Relaxed structures: amorphous Bi58Nb35Ti7 oxide

A learned potential made each cell by melting and quenching, and DFT then relaxed it at 0 K.

A cell of the glass, with its volume free (Bi20Nb12O64Ti2), relaxed in r2SCAN+rVV10:
98
Lattice="11.4712 0 0 0 11.4712 0 0 0 11.4712" pbc="T T T"
Bi 6.068 2.588 0.023
O 4.762 6.077 0.09
Bi 9.38 7.14 0.17
O 0.092 2.941 0.337
Nb 3.849 11.024 0.259
Nb 2.158 2.584 0.453
O 9.901 4.803 0.531
O 3.881 3.265 0.636
O 4.721 9.256 0.608
O 9.633 9.671 0.561
O 7.248 6.777 0.659
Bi 0.273 10.362 0.88
O 5.281 0.442 1.023
O 1.074 5.633 1.483
O 2.718 10.581 1.622
O 2.963 7.379 1.762
O 0.384 8.399 1.819
Bi 4.055 5.25 2.021
O 8.12 2.461 2.114
Bi 10.179 3.166 2.149
Bi 7.438 11.435 2.065
O 10.41 0.957 2.196
O 6.228 4.689 2.213
O 1.839 2.442 2.276
O 8.946 7.37 2.472
Nb 7.138 6.47 2.604
Bi 4.42 9.002 2.793
O 5.295 6.944 2.904
Nb 1.308 7.207 2.86
O 6.583 9.617 2.871
O 8.341 5.192 3.586
O 0.37 10.619 3.584
O 6.228 0.863 3.685
Bi 6.968 3.303 3.774
O 11.198 6.483 3.812
O 2.517 5.689 3.937
O 8.794 11.091 3.919
Nb 10.561 0.348 3.973
O 4.303 2.837 4.032
O 2.087 8.34 4.215
O 11.194 2.229 4.409
Bi 2.078 3.13 4.361
Nb 9.461 6.947 4.352
O 7.354 7.446 4.353
Nb 4.638 1.058 4.744
O 4.136 10.605 4.669
O 2.611 1.113 5.021
Bi 7.476 9.517 4.989
O 9.543 8.656 5.196
Bi 2.025 10.414 5.311
O 8.914 2.988 5.46
Bi 2.978 6.656 5.783
O 6.585 4.602 5.88
O 9.133 6.122 6.046
O 10.82 0.406 6.097
O 5.213 1.407 6.435
Nb 10.669 2.513 6.362
Ti 8.363 4.469 6.435
O 1.019 6.32 6.417
O 0.996 3.022 6.6
O 3.296 4.77 6.908
O 7.373 8.441 7.145
O 10.287 4.194 7.29
O 3.043 9.985 7.293
Bi 5.371 4.089 7.635
Bi 9.416 8.143 7.718
O 0.138 9.39 7.806
Bi 1.207 4.852 7.879
Bi 5.378 8.518 7.89
O 7.759 3.776 8.026
O 10.164 1.733 8.118
O 5.682 10.679 8.131
O 9.217 10.335 8.185
Nb 10.915 11.401 8.21
Bi 3.867 0.381 8.29
O 5.774 6.064 8.333
O 1.267 0.053 8.495
O 2.535 7.709 8.628
Bi 7.213 0.752 8.78
Nb 1.761 9.361 8.806
Bi 9.231 3.778 9.605
O 5.379 1.435 9.747
O 8.837 8.369 9.838
O 5.597 7.946 9.945
O 3.51 10.282 9.884
O 8.204 5.755 10.003
O 11.354 6.047 10.004
O 5.873 4.257 10.121
O 10.577 11.302 10.104
Nb 6.315 6.077 10.244
Ti 9.082 10.149 10.344
O 7.982 2.272 10.393
O 7.536 11.02 10.512
O 1.87 4.089 10.604
O 1.15 9.285 10.606
Bi 3.531 7.76 11.027
O 2.533 0.957 11.107
Nb 0.332 4.949 11.396

A cell of the glass, with its volume free (Bi20Nb12O66Ti3), relaxed in r2SCAN+rVV10:
101
Lattice="11.466 0 0 0 11.466 0 0 0 11.466" pbc="T T T"
Bi 9.319 5.627 0.113
O 1.28 9.604 0.099
O 11.262 0.721 0.331
O 8.232 1.519 0.334
O 4.302 8.849 0.439
O 0.281 7.014 0.524
Nb 10.191 2.107 0.683
Nb 5.067 10.46 0.672
Nb 6.69 2.555 0.834
O 11.459 3.519 1.036
O 6.89 9.87 1.02
O 8.227 3.917 1.089
O 5.374 4.164 1.1
O 3.377 11.331 1.305
O 5.72 0.984 1.45
O 2.153 4.982 1.852
Bi 1.115 10.769 1.919
O 1.723 1.777 2.423
O 9.258 5.935 2.384
O 10.738 9.094 2.516
O 9.856 1.696 2.566
O 2.062 8.709 2.597
Ti 1.34 3.517 2.728
Bi 0.437 7.284 2.69
Bi 6.779 8.35 2.682
Bi 7.683 0.377 2.845
O 6.958 2.846 2.914
O 5.127 9.778 2.932
Bi 3.839 1.185 2.969
Nb 8.084 4.585 3.008
O 4.418 7.249 2.963
Bi 4.354 5.125 3.086
O 6.617 5.551 3.497
Ti 3.631 8.809 3.535
O 11.393 3.847 3.794
O 7.828 9.868 3.789
O 2.908 10.879 3.954
O 2.615 3.695 4.149
O 5.874 0.805 4.274
O 0.25 11.399 4.468
O 8.871 3.879 4.589
Bi 10.15 9.471 4.594
Bi 10.461 1.972 4.695
O 8.955 7.514 4.797
O 8.378 1.014 4.926
O 0.393 8.189 4.879
Bi 6.817 2.436 5.344
Bi 10.673 5.428 5.338
O 3.521 8.279 5.311
O 4.324 5.367 5.405
O 6.238 8.078 5.361
Nb 1.886 11.366 5.588
O 1.831 1.656 5.936
O 1.341 5.863 5.911
Bi 6.476 10.546 5.861
Bi 2.259 3.944 6.29
Nb 4.763 6.932 6.256
Nb 7.901 7.576 6.356
O 3.77 11.074 6.532
O 11.445 3.667 6.564
O 8.296 9.427 6.606
Bi 1.452 7.952 6.767
O 8.997 5.906 6.85
O 1.034 10.318 6.878
O 6.514 1.126 7.108
O 6.377 6.397 7.207
O 10.771 7.784 7.399
O 9.346 2.405 7.557
O 3.714 7.021 7.74
Bi 10.376 10.994 7.917
O 5.936 10.007 7.995
Nb 4.289 11.074 8.343
O 8.1 7.678 8.45
Nb 10.907 3.083 8.521
Nb 9.899 6.569 8.51
O 0.094 1.197 8.576
Bi 7.667 1.901 8.821
O 11.022 5.104 8.804
O 3.729 1.336 8.852
O 8.472 11.447 9.031
O 1.335 3.262 9.126
O 3.075 9.987 9.071
O 8.447 5.224 9.336
O 5.502 4.931 9.446
O 1.247 7.575 9.412
Nb 6.819 6.233 9.453
O 10.808 9.878 9.592
O 5.772 7.864 9.661
Bi 7.286 9.609 9.698
Bi 3.618 7.831 10.016
Bi 1.993 1.475 10.083
O 10.038 2.91 10.236
O 9.915 7.465 10.245
O 5.446 10.941 10.339
O 5.863 2.659 10.646
Nb 0.192 8.489 10.572
Ti 4.56 4.152 10.922
O 3.539 5.757 10.968
O 3.016 3.168 11.161
Bi 1.485 4.96 11.216
O 7.359 6.515 11.294

A cell of the glass, with its volume free (Bi20Nb12O64Ti2), relaxed in r2SCAN+rVV10:
98
Lattice="11.509 0 0 0 11.509 0 0 0 11.509" pbc="T T T"
O 9.72 9.763 0.133
O 5.116 4.151 0.278
O 2.653 2.417 0.621
O 1.387 6.781 0.702
Nb 4.723 2.442 0.781
O 9.788 1.323 0.855
Bi 3.23 5.552 0.981
Nb 10.927 10.898 1.04
O 0.698 9.551 1.36
O 3.251 8.811 1.482
O 8.122 3.777 1.62
Bi 11.244 5.678 1.605
O 1.083 0.489 1.815
O 11.061 3.39 1.808
O 7.766 9.055 1.764
Nb 2.57 10.761 1.94
O 5.956 1.927 2.145
O 5.242 6.292 2.249
O 8.528 6.388 2.163
Bi 5.24 8.355 2.232
O 3.945 0.428 2.319
O 1.634 4.827 2.401
Bi 6.769 11.379 2.449
Nb 9.445 2.702 2.549
Bi 1.642 2.585 2.62
O 3.909 3.157 2.633
O 10.221 10.761 2.814
O 8.325 1.18 2.956
Bi 7.048 5.348 3.267
Bi 8.966 8.164 3.308
O 11.228 6.46 3.593
O 2.278 10.207 3.714
Ti 4.668 1.879 3.797
O 10.594 1.72 3.904
O 9.051 3.938 4.054
O 7.994 10.293 4.189
O 4.689 8.511 4.349
Bi 0.764 8.88 4.29
Nb 9.554 0.21 4.449
O 5.811 0.321 4.41
O 2.293 7.316 4.501
O 7.361 7.292 4.472
O 3.117 1.693 4.735
Bi 1.145 5.55 4.918
O 5.669 2.734 5.135
O 4.152 5.557 5.338
O 8.378 1.374 5.584
Ti 3.957 7.313 5.583
Bi 6.446 9.636 5.616
O 10.351 10.647 5.678
O 1.435 9.635 6.15
Bi 8.974 3.72 6.169
O 6.904 4.959 6.159
Nb 6.497 1.197 6.298
O 9.251 5.962 6.345
Bi 2.692 0.438 6.433
O 0.618 1.737 6.398
O 0.432 6.977 6.375
O 5.689 7.522 6.62
O 8.305 8.616 6.632
Nb 7.52 6.807 6.698
Bi 4.97 4.16 6.79
O 4.862 0.384 6.868
O 11.171 4.25 6.976
O 7.299 11.11 7.14
O 3.103 7.612 7.254
O 2.22 4.605 7.637
O 6.665 2.438 7.68
Nb 0.982 2.926 7.688
Nb 1.445 8.657 7.731
Bi 9.35 10.16 7.826
O 2.702 2.007 7.982
Bi 10.743 6.325 7.978
O 11.001 8.622 8.144
O 7.441 6.596 8.53
O 4.752 5.637 8.654
O 2.106 9.988 8.748
O 1.305 6.975 9.049
Nb 2.812 5.744 9.063
Bi 5.524 7.65 9.218
O 0.109 2.407 9.281
O 8.092 9.3 9.433
O 8.869 0.884 9.524
Bi 6.496 0.806 9.678
Bi 2.285 1.009 10.386
O 3.656 7.17 10.435
Nb 10.122 1.772 10.498
O 2.468 4.667 10.461
O 9.481 3.543 10.559
O 4.516 1.292 10.731
O 0.003 0.306 10.86
O 6.814 2.324 11.097
Bi 1.972 8.567 11.14
Bi 7.527 4.29 11.157
O 6.512 7.882 11.184
Nb 7.802 9.306 11.28
O 6.832 10.89 11.395
O 2.79 10.767 11.473

A cell of the glass, with its volume free (Bi20Nb12O66Ti3), relaxed in r2SCAN+rVV10:
101
Lattice="11.6607 0 0 0 11.6607 0 0 0 11.6607" pbc="T T T"
O 1.159 3.255 0.203
Nb 3.594 0.83 0.394
O 8.057 8.62 0.38
O 6.544 1.828 0.681
O 10.596 9.853 0.72
O 1.509 8.32 0.857
O 11.221 1.406 1.023
Nb 5.512 3.356 1.019
O 10.228 3.761 1.097
Bi 8.932 5.581 1.277
Bi 8.579 2.012 1.572
O 7.537 3.989 1.818
O 6.859 6.695 1.763
Bi 0.171 11.128 1.838
O 0.552 5.557 1.928
Bi 3.838 9.018 1.86
O 3.321 11.123 1.897
O 4.143 1.886 2.1
Nb 7.192 8.616 2.056
O 5.847 9.91 2.149
Bi 0.367 3.387 2.189
Nb 0.85 7.333 2.315
O 4.875 4.597 2.412
O 10.117 0.006 2.994
O 8.547 9.125 3.126
O 11.033 8.047 3.16
O 2.242 7.459 3.482
O 9.977 3.103 3.563
Bi 4.358 0.322 3.665
O 7.781 1.385 3.72
Bi 6.412 5.591 3.708
O 9.263 5.829 3.941
O 6.256 7.827 3.931
Bi 3.647 3.785 4.241
O 3.813 9.777 4.244
O 0.829 10.475 4.313
O 2.495 1.12 4.385
Nb 9.4 0.834 4.495
O 5.537 2.918 4.544
Bi 9.558 7.904 4.694
O 4.543 5.631 4.923
Nb 9.564 4.179 4.995
O 11.258 1.324 5.164
Bi 5.768 9.234 5.439
Nb 1.165 0.219 5.462
Bi 2.269 8.746 5.47
O 8.844 11.163 5.595
O 8.985 2.529 5.885
O 11.124 4.618 5.918
O 7.885 4.897 5.941
Bi 6.503 1.695 5.994
O 11.355 7.587 6.018
O 4.515 0.968 6.429
O 2.091 6.3 6.423
O 4.266 8.084 6.362
O 3.452 3.745 6.508
Ti 0.339 6.121 6.743
O 7.38 8.261 6.702
O 2.132 10.704 6.671
O 1.539 1.657 7.02
Bi 4.111 5.943 7.006
Ti 3.299 2.07 7.244
O 11.398 11.456 7.216
Bi 10.826 1.945 7.55
O 6.482 3.102 7.676
Bi 9.577 10.349 7.694
Nb 7.649 4.558 7.778
O 8.937 6.397 8.14
O 8.983 0.681 8.281
Ti 7.461 7.699 8.367
O 9.168 3.893 8.537
O 0.152 6.075 8.535
O 6.504 5.878 8.614
O 1.157 8.788 8.716
Bi 1.401 10.893 8.81
O 3.535 2.216 8.998
O 3.591 10.21 8.953
O 6.445 10.945 8.996
O 5.781 8.227 9.132
O 8.475 8.832 9.355
O 0.062 1.643 9.577
Nb 9.985 5.751 9.661
O 10.621 10.325 9.66
Bi 7.472 1.067 9.835
Nb 5.09 9.964 9.861
O 3.555 5.828 9.989
Bi 2.581 3.777 10.162
Bi 1.17 7.371 10.197
O 11.079 4.327 10.261
O 10.66 7.266 10.631
Bi 5.442 6.537 10.679
O 8.529 5.552 10.815
O 9.193 2.197 10.922
Nb 11.038 2.53 11.029
Nb 9.376 9.731 10.98
O 8.353 11.254 11.15
O 4.871 11.524 11.144
O 5.823 4.393 11.244
O 2.002 0.368 11.417
O 4.622 8.79 11.435
O 3.86 2.787 11.576

A cell of the glass, with its volume free (Bi20Nb12O64Ti2), relaxed in r2SCAN+rVV10:
98
Lattice="11.342 0 0 0 11.342 0 0 0 11.342" pbc="T T T"
Bi 9.125 10.155 -0.001
O 3.955 3.002 0.051
Nb 1.121 9.672 0.058
O 9.728 2.081 0.34
O 10.311 5.494 0.348
O 6.652 2.846 0.602
O 4.971 5.495 0.59
Bi 4.609 10.392 0.569
O 0.587 7.974 0.664
Bi 8.947 3.992 1.178
O 11.174 10.56 1.282
O 1.642 1.658 1.508
Bi 3.242 6.421 1.583
O 7.173 9.515 1.636
Nb 3.333 2.373 1.712
O 2.272 4.288 1.707
Bi 10.214 7.173 1.712
O 4.583 0.938 1.844
O 7.697 6.317 1.814
O 2.411 9.382 1.858
Bi 10.802 1.248 2.048
O 10.802 3.639 2.319
O 5.163 7.41 2.267
O 8.558 0.362 2.398
O 4.817 3.592 2.764
Bi 6.32 1.962 3.109
Nb 1.055 4.243 3.174
Ti 6.495 6.742 3.213
Nb 7.778 10.238 3.229
O 0.4 5.972 3.291
Nb 2.076 9.774 3.634
O 3.011 2.44 3.767
O 8.081 3.46 3.806
O 9.139 9.116 3.996
O 3.141 11.223 4.034
O 2.743 5.074 4.228
O 8.474 6.399 4.191
O 6.405 11.101 4.179
O 6.713 8.309 4.263
O 0.447 8.748 4.251
O 5.965 5.331 4.377
O 0.72 2.895 4.473
O 0.712 11.197 4.459
O 2.999 8.398 4.56
Nb 4.206 3.948 4.714
O 5.474 2.415 5.1
Nb 7.993 4.811 5.113
O 9.323 0.021 5.163
Nb 2.123 1.287 5.218
Bi 1.381 7.043 5.275
Bi 10.092 2.214 5.395
Nb 10.575 10.034 5.394
Ti 8.268 7.931 5.527
Bi 5.252 9.501 5.634
O 9.649 4.417 6
O 2.929 2.968 6.079
O 9.964 8.244 6.18
O 2.916 0.345 6.537
O 0.537 1.629 6.507
O 4.413 4.791 6.53
O 7.692 6.425 6.493
O 7.318 9.191 6.562
O 7.143 3.887 6.707
Bi 6.609 1.734 6.974
O 11.083 10.404 7.12
O 1.348 8.057 7.153
O 5.077 7.999 7.294
O 9.416 2.056 7.51
O 5.504 10.764 7.544
Bi 5.973 6.059 7.729
Nb 3.397 3.552 7.906
O 4.772 2.015 7.994
Bi 8.957 4.025 8.284
O 2.224 4.86 8.442
Bi 10.967 8.538 8.464
Bi 0.09 1.464 8.583
Nb 6.511 9.273 8.593
Bi 3.725 0.238 8.688
O 2.295 2.165 8.718
Bi 2.6 7.199 8.871
O 7.28 7.602 8.996
O 7.244 2.617 9.104
O 10.956 3.518 9.096
O 4.744 4.368 9.187
O 0.477 6.546 9.221
O 7.845 10.341 9.393
O 1.58 8.995 9.592
O 5.2 9.184 9.934
O 10.921 10.205 10.158
O 5.262 0.528 10.444
Bi 0.852 4.866 10.428
O 7.183 5.145 10.512
Bi 7.293 1.229 10.662
Nb 5.536 4.11 10.89
O 2.634 6.405 10.924
O 2.662 10.82 11.118
Bi 6.921 7.194 11.321
O 9.044 8.034 11.313

A cell of the glass, with its volume free (Bi20Nb12O66Ti3), relaxed in r2SCAN+rVV10:
101
Lattice="11.5884 0 0 0 11.5884 0 0 0 11.5884" pbc="T T T"
O 10.024 1.433 0.015
O 6.688 7.682 0.133
O 3.531 0.252 0.41
O 3.389 6.164 0.402
Nb 7.14 9.646 0.486
O 6.638 11.585 0.692
Ti 10.476 5.138 0.843
Nb 4.667 7.49 0.763
O 8.751 4.397 1.126
Bi 1.635 10.524 1.229
O 6.433 3.587 1.368
O 5.427 9.458 1.493
O 0.053 2.833 1.595
O 2.926 3.151 1.75
O 3.291 8.431 1.735
O 11.255 11.454 1.75
O 8.386 1.466 1.759
O 8.118 8.984 1.986
Bi 4.257 1.276 2.065
Nb 10.358 1.388 2.186
Bi 7.74 6.834 2.165
O 11.063 5.865 2.357
O 5.507 6.936 2.425
O 2.224 0.814 2.616
O 0.737 8.923 2.684
Nb 7.737 3.294 2.824
Nb 1.498 2.799 2.906
Bi 1.688 7.083 3.053
Nb 4.684 9.074 3.314
O 9.547 3.097 3.376
O 4.349 10.904 3.62
Bi 7.338 11.524 3.637
O 9.434 0.264 3.778
O 0.114 1.58 3.794
O 6.737 2.027 3.839
O 7.211 4.809 3.755
O 1.03 4.326 3.942
O 8.742 7.106 4.088
Bi 10.643 9.087 4.112
O 3.301 8.184 4.324
O 6.155 8.865 4.38
O 2.668 2.45 4.562
Bi 10.528 5.359 4.561
O 0.195 7.221 4.669
Bi 5.097 4.404 4.754
Bi 2.051 0.203 4.952
O 0.043 10.727 5.224
Bi 10.502 0.967 5.643
O 3.058 5.031 5.628
O 5.514 6.309 5.577
Bi 7.51 7.231 5.818
O 7.188 11.205 5.758
Nb 1.729 3.701 5.905
O 9.845 8.387 6.203
O 1.014 1.691 6.349
O 0.134 4.466 6.382
O 8.505 5.292 6.364
Bi 5.042 10.587 6.443
Bi 3.634 7.188 6.541
O 5.684 3.67 6.651
O 3.312 0.438 6.875
O 8.302 1.861 6.892
O 2.238 8.981 7.275
O 5.168 8.604 7.409
O 9.723 11.084 7.355
O 2.621 3.227 7.545
Nb 7.848 0.139 7.646
Bi 7.649 3.808 7.575
Nb 9.637 9.045 7.877
O 5.93 0.115 8.026
Ti 2.12 1.301 8.03
O 7.778 9.665 8.036
O 1.148 11.285 8.272
O 4.011 5.985 8.448
Bi 4.324 3.794 8.75
O 8.966 7.494 8.785
O 11.251 9.211 8.82
Nb 1.756 9.451 8.941
Bi 6.359 7.994 9.182
O 0.589 2 9.268
O 8.32 0.614 9.416
O 3.307 1.642 9.446
Bi 10.315 5.914 9.51
O 3.389 10.163 9.515
Bi 11.078 0.125 9.684
O 1.793 7.592 9.761
O 8.666 4.616 9.93
O 2.653 4.511 10.01
Ti 3.096 6.409 10.106
Bi 4.752 0.066 10.183
O 6.275 9.784 10.289
O 4.462 7.73 10.397
O 5.896 4.979 10.486
O 7.059 2.315 10.678
O 0.915 10.556 10.796
Bi 1.488 2.982 10.979
O 11.579 4.528 11.065
Nb 7.259 4.073 11.241
Nb 8.238 0.801 11.379
O 8.753 10.541 11.39
O 9.992 6.603 11.486
